Relaxed crystal structures

Y2Zr2O7 (Fd-3m), relaxed in r2SCAN0:
{"group": "Fd-3m", "origin": 2, "cell": {"a": 10.446}, "sites": [["Y", "16c", 0, 0, 0], ["Zr", "16d", 0.5, 0.5, 0.5], ["O", "8a", 0.125, 0.125, 0.125], ["O", "48f", 0.4104, 0.125, 0.125]]}

Hf2ZrO6 (I41/amd), relaxed in r2SCAN0:
{"group": "I4_1/amd", "origin": 1, "cell": {"a": 3.984, "c": 31.692}, "sites": [["Zr", "4a", 0, 0, 0], ["Hf", "8e", 0, 0, 0.3336], ["O", "8e", 0, 0, 0.0676], ["O", "8e", 0, 0, 0.2667], ["O", "8e", 0, 0, 0.4005]]}

Hf2ZrO6 (I4/m), relaxed in r2SCAN0:
{"group": "I4/m", "cell": {"a": 10.829, "c": 9.707}, "sites": [["Zr", "8h", 0.3456, 0.1612, 0], ["Hf", "16i", 0.346, 0.1616, 0.3334], ["O", "8h", 0.16, 0.2191, 0], ["O", "16i", 0.1611, 0.219, 0.3331], ["O", "8h", 0.5369, 0.1627, 0], ["O", "16i", 0.5359, 0.1638, 0.3315]]}

HfO2 (Pnma), relaxed in r2SCAN0:
{"group": "Pnma", "cell": {"a": 10.133, "b": 3.229, "c": 5.116}, "sites": [["Hf", "4c", 0.1393, 0.25, 1.0024], ["O", "4c", 0.7784, 0.25, 0.2056], ["O", "4c", 0.9539, 0.25, 0.8223]]}

Lu2ZrO5 (Cmcm), relaxed in r2SCAN0:
{"group": "Cmcm", "cell": {"a": 4.049, "b": 10.923, "c": 10.736}, "sites": [["Zr", "4c", 0, 0.1793, 0.25], ["Lu", "8f", 0, 0.1397, 0.5645], ["O", "4c", 0, 0.7435, 0.25], ["O", "8f", 0, 0.0483, 0.1182], ["O", "8f", 0, 0.2939, 0.0835]]}

Y2ZrO5 (Cmcm), relaxed in r2SCAN0:
{"group": "Cmcm", "cell": {"a": 4.09, "b": 11.146, "c": 10.837}, "sites": [["Zr", "4c", 0, 0.1768, 0.25], ["Y", "8f", 0, 0.1399, 0.5661], ["O", "4c", 0, 0.7381, 0.25], ["O", "8f", 0, 0.0487, 0.1188], ["O", "8f", 0, 0.2909, 0.0862]]}

Lu2O3 (C2/m), relaxed in r2SCAN0:
{"group": "C2/m", "cell": {"a": 12.788, "b": 3.395, "c": 6.653, "beta": 116.93}, "sites": [["Lu", "4i", 0.1283, 0, 0.7893], ["Lu", "4i", 0.3645, 0, 0.7405], ["O", "4i", 0.2327, 0, 0.1638], ["O", "4i", 0.126, 0, 0.4586], ["O", "4i", 0.4477, 0, 0.1287]]}

Sc2O3 (C2/m), relaxed in r2SCAN0:
{"group": "C2/m", "cell": {"a": 11.774, "b": 3.142, "c": 6.731, "beta": 107.27}, "sites": [["Sc", "4i", 0.1384, 0, 0.8217], ["Sc", "4i", 0.3535, 0, 0.6741], ["O", "4i", 0.2099, 0, 0.1458], ["O", "4i", 0.1585, 0, 0.5245], ["O", "4i", 0.4689, 0, 0.2039]]}

Tm2ZrO5 (Cmcm), relaxed in r2SCAN0:
{"group": "Cmcm", "cell": {"a": 4.044, "b": 10.934, "c": 10.731}, "sites": [["Zr", "4c", 0, 0.1788, 0.25], ["Tm", "8f", 0, 0.1399, 0.5645], ["O", "4c", 0, 0.7434, 0.25], ["O", "8f", 0, 0.0482, 0.1178], ["O", "8f", 0, 0.2931, 0.0833]]}

Tm2ZrO5 (C2/m), relaxed in r2SCAN0:
{"group": "C2/m", "cell": {"a": 13.129, "b": 4.029, "c": 10.945, "beta": 124.02}, "sites": [["Zr", "4i", 0.1525, 0, 0.8487], ["Tm", "4i", 0.1449, 0, 0.1609], ["Tm", "4i", 0.1601, 0, 0.5395], ["O", "4i", 0.2911, 0, 0.1041], ["O", "4i", 0.2854, 0, 0.7889], ["O", "4i", 0.2561, 0, 0.4143], ["O", "4i", 0.0407, 0, 0.9144], ["O", "4i", 0.0328, 0, 0.6361]]}

Tm10Zr4O23 (Amm2), relaxed in r2SCAN0:
{"group": "Amm2", "cell": {"a": 25.073, "b": 4.059, "c": 10.913}, "sites": [["Zr", "2a", 0, 0, 0.87], ["Zr", "4c", 0.2863, 0, 0.8097], ["Zr", "2b", 0.5, 0, 0.1674], ["Tm", "4c", 0.0713, 0, 0.1784], ["Tm", "4c", 0.1532, 0, 0.8531], ["Tm", "4c", 0.2056, 0, 0.1307], ["Tm", "4c", 0.3652, 0, 0.1286], ["Tm", "4c", 0.4208, 0, 0.8483], ["O", "2a", 0, 0, 0.0507], ["O", "4c", 0.1266, 0, 0.0365], ["O", "4c", 0.2303, 0, 0.9429], ["O", "4c", 0.3429, 0, 0.9401], ["O", "4c", 0.4434, 0, 0.0368], ["O", "2a", 0, 0, 0.3254], ["O", "4c", 0.1448, 0, 0.2859], ["O", "4c", 0.2859, 0, 0.2457], ["O", "4c", 0.4286, 0, 0.2819], ["O", "4c", 0.0665, 0, 0.7614], ["O", "4c", 0.2148, 0, 0.6961], ["O", "4c", 0.3573, 0, 0.695], ["O", "2b", 0.5, 0, 0.7317]]}

Lu8Zr5O22 (Amm2), relaxed in r2SCAN0:
{"group": "Amm2", "cell": {"a": 25.097, "b": 4.018, "c": 10.986}, "sites": [["Zr", "4c", 0.0754, 0, 0.183], ["Zr", "4c", 0.2858, 0, 0.8241], ["Zr", "2b", 0.5, 0, 0.1812], ["Lu", "4c", 0.1509, 0, 0.8614], ["Lu", "4c", 0.2072, 0, 0.1414], ["Lu", "4c", 0.3655, 0, 0.1418], ["Lu", "4c", 0.4205, 0, 0.8633], ["O", "2a", 0, 0, 0.135], ["O", "4c", 0.126, 0, 0.0483], ["O", "4c", 0.2294, 0, 0.9544], ["O", "4c", 0.3424, 0, 0.9545], ["O", "4c", 0.4435, 0, 0.0507], ["O", "4c", 0.1458, 0, 0.2965], ["O", "4c", 0.2858, 0, 0.2585], ["O", "4c", 0.4287, 0, 0.2955], ["O", "4c", 0.0785, 0, 0.7398], ["O", "4c", 0.2154, 0, 0.7079], ["O", "4c", 0.3572, 0, 0.7098], ["O", "2b", 0.5, 0, 0.7462]]}

Lu2ZrO5 (Cmc21), relaxed in r2SCAN0:
{"group": "Cmc2_1", "cell": {"a": 4.031, "b": 10.825, "c": 10.871}, "sites": [["Lu", "4a", 0, 0.1868, 0.25], ["Zr", "4a", 0, 0.1362, 0.5619], ["Lu", "4a", 0, 0.1374, 0.9352], ["O", "4a", 0, 0.7705, 0.2426], ["O", "4a", 0, 0.0403, 0.1155], ["O", "4a", 0, 0.0518, 0.3925], ["O", "4a", 0, 0.3081, 0.0727], ["O", "4a", 0, 0.2932, 0.4322]]}

Hf2ZrO6 (C2/m), relaxed in r2SCAN0:
{"group": "C2/m", "cell": {"a": 13.134, "b": 11.874, "c": 6.979, "beta": 107.11}, "sites": [["Zr", "4i", 0.1936, 0, 0.2884], ["Hf", "8j", 0.193, 0.3333, 0.2879], ["Zr", "4i", 0.101, 0, 0.7119], ["Hf", "8j", 0.101, 0.3332, 0.7108], ["O", "4i", 0.1293, 0, 0.0053], ["O", "8j", 0.1308, 0.3326, 0.0037], ["O", "4i", 0.2621, 0, 0.6482], ["O", "8j", 0.2594, 0.3329, 0.6448], ["O", "4i", 0.0594, 0, 0.3789], ["O", "8j", 0.0589, 0.3324, 0.3779], ["O", "4i", 0.3576, 0, 0.2922], ["O", "8j", 0.3555, 0.3333, 0.2916]]}

ZrO2 (C2/m), relaxed in r2SCAN0:
{"group": "C2/m", "cell": {"a": 13.2, "b": 3.968, "c": 7.013, "beta": 107.11}, "sites": [["Zr", "4i", 0.101, 0, 0.7115], ["Zr", "4i", 0.1928, 0, 0.2878], ["O", "4i", 0.0589, 0, 0.3785], ["O", "4i", 0.13, 0, 0.0046], ["O", "4i", 0.26, 0, 0.6456], ["O", "4i", 0.3558, 0, 0.2905]]}
